Relaxed structures from a DFT study of interstitial O in amorphous In-Ga oxide (In:Ga = 2:1)

They can include metastable forms and reference structures, such as a clean host or a free molecule. Learned potentials proposed many of the starting structures, and made any amorphous part.

A periodic cell (Ga24In48O109, charge -2), relaxed in HSE06:
181
Lattice="13.1881 0 0 0 13.1881 0 0 0 13.1881" pbc="T T T"
O 2.462 7.304 0.126
In 2.432 0.817 0.211
In 8.339 0.97 0.23
O 7.491 7.366 0.348
O 11.985 10.541 0.334
In 0.767 11.176 0.447
O 2.835 11.938 0.468
O 10.242 12.799 0.501
O 10.513 8.171 0.575
Ga 4.543 11.261 0.712
O 3.769 3.749 0.946
Ga 8.765 8.538 0.934
O 8.177 10.281 0.937
Ga 0.704 6.896 1.032
In 11.815 0.907 1.058
O 11.92 2.992 1.142
In 10.084 4.023 1.1
O 0.633 0.224 1.179
O 6.371 2.025 1.373
Ga 0.215 4.015 1.375
O 7.466 4.815 1.443
O 0.352 8.67 1.56
Ga 11.742 9.222 1.608
O 9.309 2.227 1.71
O 12.6 5.676 1.823
O 5.592 8.476 1.777
In 3.579 7.633 2.042
O 7.824 13.055 1.973
O 3.484 0.933 2.068
In 9.46 11.793 2.199
O 1.917 6.409 2.372
In 6.783 6.679 2.384
O 5.302 11.444 2.353
In 5.83 0.295 2.507
Ga 6.86 3.43 2.47
O 4.781 6.059 2.582
O 8.27 8.252 2.745
O 0.705 11.165 2.676
O 1.227 3.526 2.791
O 9.972 5.222 2.804
In 6.764 9.983 2.836
In 3.249 2.919 2.931
O 10.924 10.401 2.914
O 10.96 0.121 3.007
In 1.942 12.951 3.119
O 11.591 7.98 3.208
O 2.943 9.218 3.159
Ga 11.475 6.129 3.335
O 5.267 3.47 3.476
In 0.874 9.115 3.587
In 9.596 1.669 3.656
O 8.45 10.751 3.875
O 7.857 3.047 4.023
In 1.292 5.336 3.994
In 9.826 8.771 4.056
In 12.203 11.877 4.059
O 6.923 5.757 4.225
Ga 4.892 5.3 4.299
Ga 3.837 10.16 4.436
O 3.236 11.869 4.429
O 0.389 0.157 4.477
O 5.707 0.667 4.499
O 2.651 1.452 4.546
O 3.1 4.481 4.584
In 8.862 4.952 4.628
O 10.497 3.223 4.745
O 12.506 5.375 4.708
O 5.613 9.766 4.672
O 1.112 7.411 4.825
O 9.894 6.787 5.004
O 8.821 0.414 5.106
O 0.084 10.287 5.201
In 6.128 2.565 5.272
O 4.561 6.846 5.442
In 4.042 0.164 5.69
Ga 1.185 1.175 5.793
In 8.999 11.547 5.773
O 11.08 11.808 5.94
O 5.38 4.399 6.024
O 9.85 9.379 6.049
O 3.009 9.599 6.015
In 2.728 7.475 6.105
Ga 11.352 2.915 6.294
Ga 6.299 9.532 6.36
In 12.846 6.381 6.493
O 7.22 8.001 6.504
In 3.307 3.817 6.644
In 1.527 10.991 6.602
Ga 8.816 1.215 6.723
O 12.425 1.412 6.716
O 4.505 2.004 6.681
In 6.166 6.202 6.708
O 7.189 11.11 6.714
O 8.197 5.326 6.757
O 1.652 5.607 6.802
In 11.788 9.899 6.805
O 2.127 12.99 6.808
O 1.588 2.628 6.875
In 9.248 7.429 6.908
O 7.25 2.112 7.048
O 9.856 2.591 7.325
O 13.014 8.266 7.335
O 12.169 4.128 7.466
O 4.795 12.454 7.554
O 9.351 12.964 7.703
O 11.026 6.637 7.814
O 12.956 11.347 7.92
In 11.555 12.942 7.964
O 2.994 7.614 8.128
In 8.336 3.783 8.153
O 5.445 9.645 8.18
Ga 6.304 11.56 8.321
In 5.594 1.739 8.412
In 0.219 2.634 8.417
O 3.848 4.581 8.539
O 2.385 10.612 8.553
Ga 3.597 9.216 8.689
O 11.01 9.401 8.732
In 2.171 5.779 8.849
O 5.899 6.517 8.787
In 3.078 12.708 8.821
Ga 11.42 5.107 8.918
O 8.694 8.154 8.908
Ga 12.193 7.91 9.093
O 13.079 6.101 9.29
O 6.529 0.038 9.364
O 6.627 3.38 9.381
O 9.564 4.968 9.368
O 7.839 10.926 9.438
O 12.173 1.27 9.472
O 3.877 1.381 9.578
In 6.701 8.244 9.561
Ga 9.601 10.105 9.641
O 1.255 12.908 9.723
In 8.667 13.004 9.736
O 8.934 1.971 9.83
O 1.462 3.568 9.796
O 10.534 11.932 9.808
In 0.569 10.883 9.929
Ga 9.251 6.708 9.976
O 0.22 8.844 10.143
In 5.292 5.038 10.17
O 11.855 4.016 10.421
O 3.571 8.82 10.496
O 4.132 11.737 10.477
O 10.881 7.212 10.639
Ga 2.805 2.481 10.676
In 10.713 2.39 10.928
O 2.128 6.105 10.908
O 7.705 6.614 10.879
Ga 0.078 0.562 10.972
Ga 7.668 2.774 11.01
In 0.341 4.962 11.192
In 5.349 0.047 11.253
O 3.926 3.82 11.33
O 6.467 9.272 11.314
In 1.655 8.078 11.447
O 9.531 10.011 11.502
Ga 3.491 10.37 11.493
O 12.885 11.99 11.562
O 1.474 1.617 11.71
O 6.622 4.127 11.834
O 8.535 12.697 11.792
O 6.715 1.497 11.924
O 1.677 10.2 11.886
In 10.851 11.636 12.028
O 11.838 1.17 12.107
O 4.95 6.279 12.072
In 7.62 10.838 12.075
O 4.056 1.289 12.274
O 9.131 2.848 12.312
O 12.97 6.847 12.499
Ga 11.126 6.968 12.453
In 7.87 5.531 12.629
In 5.567 8.104 12.744
In 3.171 5.285 12.791
O 9.99 5.537 12.848
O 5.896 11.938 12.8
In 5.229 2.873 12.945
O 1.143 4.478 13.043
O 4.209 9.677 13.054
